Relaxed structures: Fm-3m CaO(100) on Cmcm InPO4(010)

6 cells of CaO(100) on 2 of InPO4(010), with [011] along [001]; the film is strained by +4.8% and +0.1% in the plane and −1.0% along its normal. The learned potential PET-MAD placed the film on the substrate, for up to three pairs of terminations. DFT then relaxed up to 6 Å on each side of the interface, with the rest of the substrate held and the rest of the film rigid, and the same atoms of each slab alone.

The interface (48 Ca, 20 In, 128 O and 20 P atoms), relaxed in r2SCAN+rVV10:
216
Lattice="0 6.7833 0 -10.6585 0 0 0 0 51.2" pbc="T T F"
O -7.265 6.385 6.547
O -1.935 6.385 6.547
O -7.258 3.789 6.551
O -1.929 3.789 6.551
P -7.77 5.087 7.181
P -2.441 5.087 7.181
O -9.353 5.084 7.435
O -4.024 5.084 7.435
In -5.603 3.429 8.088
In -0.274 3.429 8.088
In -5.604 6.747 8.088
In -0.275 6.747 8.088
O -9.457 1.693 8.242
O -4.128 1.693 8.242
O -6.845 1.696 8.294
O -1.515 1.696 8.294
O -6.961 5.09 8.551
O -1.632 5.09 8.551
P -8.157 1.695 9.174
P -2.828 1.695 9.174
O -8.111 0.417 9.974
O -2.782 0.417 9.974
O -8.111 2.973 9.973
O -2.782 2.973 9.973
O -10.622 3.777 10.129
O -5.293 3.777 10.129
O -10.623 6.397 10.129
O -5.294 6.397 10.129
P -10.652 5.087 10.891
P -5.323 5.087 10.891
O -9.386 5.088 11.796
O -6.602 5.088 11.796
O -4.056 5.088 11.796
O -1.273 5.088 11.796
In -7.994 0 12.031
In -2.665 0 12.031
In -7.994 3.392 12.031
In -2.665 3.392 12.031
O -9.386 1.696 12.266
O -6.602 1.696 12.266
O -4.056 1.696 12.266
O -1.273 1.696 12.266
P -5.329 1.696 13.175
P 0 1.696 13.175
O -5.329 0.405 13.962
O 0 0.405 13.962
O -5.329 2.986 13.962
O 0 2.986 13.962
O -7.994 3.797 14.072
O -2.665 3.797 14.072
O -7.994 6.378 14.072
O -2.665 6.378 14.072
P -7.994 5.088 14.859
P -2.665 5.088 14.859
O -9.267 5.088 15.768
O -6.721 5.088 15.768
O -3.937 5.088 15.768
O -1.392 5.088 15.768
In -5.329 0 16.003
In 0 0 16.003
In -5.329 3.392 16.003
In 0 3.392 16.003
O -9.267 1.696 16.238
O -6.721 1.696 16.238
O -3.937 1.696 16.238
O -1.392 1.696 16.238
P -7.994 1.696 17.147
P -2.665 1.696 17.147
O -7.994 0.405 17.934
O -2.665 0.405 17.934
O -7.994 2.986 17.934
O -2.665 2.986 17.934
O -5.329 3.797 18.045
O 0 3.797 18.045
O -5.329 6.378 18.045
O 0 6.378 18.045
P -5.329 5.088 18.832
P 0 5.088 18.832
O -9.386 5.088 19.74
O -6.602 5.088 19.74
O -4.056 5.088 19.74
O -1.273 5.088 19.74
In -7.994 0 19.975
In -2.665 0 19.975
In -7.994 3.392 19.975
In -2.665 3.392 19.975
O -9.386 1.696 20.21
O -6.602 1.696 20.21
O -4.056 1.696 20.21
O -1.273 1.696 20.21
P -10.655 1.726 21.128
P -5.327 1.715 21.108
O -10.655 3.08 21.817
O -5.322 3.051 21.818
O -5.301 0.404 21.866
O -10.637 0.511 22.028
O -2.754 3.804 22.034
O -8.117 3.882 22.023
O -8.07 6.449 22.022
O -2.627 6.371 22.067
P -8.073 5.168 22.82
P -2.739 5.074 22.851
O -6.921 1.831 23.57
O -6.76 5.15 23.68
O -4.046 5.141 23.744
In -10.522 3.41 23.846
O -1.455 4.995 23.78
O -9.319 5.174 23.81
In -5.54 0.105 23.907
In -5.401 3.44 23.874
O -1.427 1.97 23.96
In -0.404 0.046 24.071
O -4.072 1.706 24.144
O -9.082 2.068 24.928
P -2.695 1.831 24.955
P -7.52 1.895 25.021
O -2.411 0.458 25.545
O -7.015 0.545 25.596
O -6.762 3.116 25.606
O -2.786 3.108 25.708
Ca -2.736 0.144 27.918
Ca -6.322 0.151 27.941
Ca -6.304 3.547 27.945
Ca -2.743 3.554 27.949
Ca -9.822 0.155 28.018
O -4.531 1.81 28.047
Ca -9.821 3.536 28.021
O -4.546 5.243 28.008
O -0.91 5.238 28.011
O -0.896 1.844 28.053
O -8.101 1.857 28.058
O -8.102 5.234 28.072
O -9.845 0.148 30.342
O -2.729 0.141 30.324
O -6.299 0.15 30.337
Ca -8.052 1.848 30.349
Ca -4.517 1.841 30.327
Ca -0.971 1.845 30.339
O -9.847 3.542 30.344
O -6.291 3.539 30.338
O -2.735 3.545 30.333
Ca -8.055 5.237 30.35
Ca -4.521 5.241 30.32
Ca -0.968 5.238 30.336
Ca -9.844 0.149 32.702
Ca -6.291 0.149 32.702
Ca -2.738 0.149 32.702
O -8.067 1.845 32.702
O -4.514 1.845 32.702
O -0.962 1.845 32.702
Ca -9.844 3.541 32.702
Ca -6.291 3.541 32.702
Ca -2.738 3.541 32.702
O -8.067 5.237 32.702
O -4.514 5.237 32.702
O -0.962 5.237 32.702
O -9.844 0.149 35.075
O -6.291 0.149 35.075
O -2.738 0.149 35.075
Ca -8.067 1.845 35.075
Ca -4.514 1.845 35.075
Ca -0.962 1.845 35.075
O -9.844 3.541 35.075
O -6.291 3.541 35.075
O -2.738 3.541 35.075
Ca -8.067 5.237 35.075
Ca -4.514 5.237 35.075
Ca -0.962 5.237 35.075
Ca -9.844 0.149 37.448
Ca -6.291 0.149 37.448
Ca -2.738 0.149 37.448
O -8.067 1.845 37.448
O -4.514 1.845 37.448
O -0.962 1.845 37.448
Ca -9.844 3.541 37.448
Ca -6.291 3.541 37.448
Ca -2.738 3.541 37.448
O -8.067 5.237 37.448
O -4.514 5.237 37.448
O -0.962 5.237 37.448
O -9.844 0.149 39.821
O -6.291 0.149 39.821
O -2.738 0.149 39.821
Ca -8.067 1.845 39.821
Ca -4.514 1.845 39.821
Ca -0.962 1.845 39.821
O -9.844 3.541 39.821
O -6.291 3.541 39.821
O -2.738 3.541 39.821
Ca -8.067 5.237 39.821
Ca -4.514 5.237 39.821
Ca -0.962 5.237 39.821
Ca -9.842 0.149 42.188
Ca -6.29 0.149 42.188
Ca -2.737 0.149 42.188
O -8.07 1.845 42.181
O -4.517 1.845 42.181
O -0.964 1.845 42.181
Ca -9.842 3.541 42.188
Ca -6.29 3.541 42.188
Ca -2.737 3.541 42.188
O -8.07 5.236 42.181
O -4.517 5.236 42.181
O -0.964 5.236 42.181
O -9.845 0.146 44.493
O -6.292 0.146 44.493
O -2.739 0.146 44.493
Ca -8.067 1.842 44.517
Ca -4.514 1.842 44.517
Ca -0.961 1.842 44.517
O -9.845 3.538 44.493
O -6.292 3.538 44.493
O -2.739 3.538 44.493
Ca -8.067 5.234 44.517
Ca -4.514 5.234 44.517
Ca -0.961 5.234 44.517

The strained slab of Fm-3m CaO(100) alone (48 Ca and 48 O atoms), relaxed in r2SCAN+rVV10:
96
Lattice="0 6.7833 0 -10.6585 0 0 0 0 30.24" pbc="T T F"
Ca -9.843 0.151 6.874
Ca -6.29 0.151 6.874
Ca -2.738 0.151 6.874
O -8.068 1.847 6.891
O -4.515 1.847 6.891
O -0.962 1.847 6.891
Ca -9.843 3.542 6.874
Ca -6.29 3.542 6.874
Ca -2.738 3.542 6.874
O -8.068 5.238 6.891
O -4.515 5.238 6.891
O -0.962 5.238 6.891
O -9.844 0.151 9.19
O -6.291 0.151 9.19
O -2.738 0.151 9.19
Ca -8.067 1.847 9.201
Ca -4.514 1.847 9.201
Ca -0.962 1.847 9.201
O -9.844 3.543 9.19
O -6.291 3.543 9.19
O -2.738 3.543 9.19
Ca -8.067 5.238 9.201
Ca -4.514 5.238 9.201
Ca -0.962 5.238 9.201
Ca -9.844 0.152 11.561
Ca -6.291 0.152 11.561
Ca -2.738 0.152 11.561
O -8.067 1.848 11.561
O -4.514 1.848 11.561
O -0.962 1.848 11.561
Ca -9.844 3.543 11.561
Ca -6.291 3.543 11.561
Ca -2.738 3.543 11.561
O -8.067 5.239 11.561
O -4.514 5.239 11.561
O -0.962 5.239 11.561
O -9.844 0.152 13.934
O -6.291 0.152 13.934
O -2.738 0.152 13.934
Ca -8.067 1.848 13.934
Ca -4.514 1.848 13.934
Ca -0.962 1.848 13.934
O -9.844 3.543 13.934
O -6.291 3.543 13.934
O -2.738 3.543 13.934
Ca -8.067 5.239 13.934
Ca -4.514 5.239 13.934
Ca -0.962 5.239 13.934
Ca -9.844 0.152 16.307
Ca -6.291 0.152 16.307
Ca -2.738 0.152 16.307
O -8.067 1.848 16.307
O -4.514 1.848 16.307
O -0.962 1.848 16.307
Ca -9.844 3.543 16.307
Ca -6.291 3.543 16.307
Ca -2.738 3.543 16.307
O -8.067 5.239 16.307
O -4.514 5.239 16.307
O -0.962 5.239 16.307
O -9.844 0.152 18.681
O -6.291 0.152 18.681
O -2.738 0.152 18.681
Ca -8.067 1.848 18.681
Ca -4.514 1.848 18.681
Ca -0.962 1.848 18.681
O -9.844 3.543 18.681
O -6.291 3.543 18.681
O -2.738 3.543 18.681
Ca -8.067 5.239 18.681
Ca -4.514 5.239 18.681
Ca -0.962 5.239 18.681
Ca -9.842 0.151 21.047
Ca -6.289 0.151 21.047
Ca -2.736 0.151 21.047
O -8.07 1.847 21.04
O -4.517 1.847 21.04
O -0.964 1.847 21.04
Ca -9.842 3.543 21.047
Ca -6.289 3.543 21.047
Ca -2.736 3.543 21.047
O -8.07 5.239 21.04
O -4.517 5.239 21.04
O -0.964 5.239 21.04
O -9.845 0.149 23.352
O -6.292 0.149 23.352
O -2.739 0.149 23.352
Ca -8.067 1.845 23.376
Ca -4.514 1.845 23.376
Ca -0.961 1.845 23.376
O -9.845 3.54 23.352
O -6.292 3.54 23.352
O -2.739 3.54 23.352
Ca -8.067 5.237 23.376
Ca -4.514 5.237 23.376
Ca -0.961 5.237 23.376
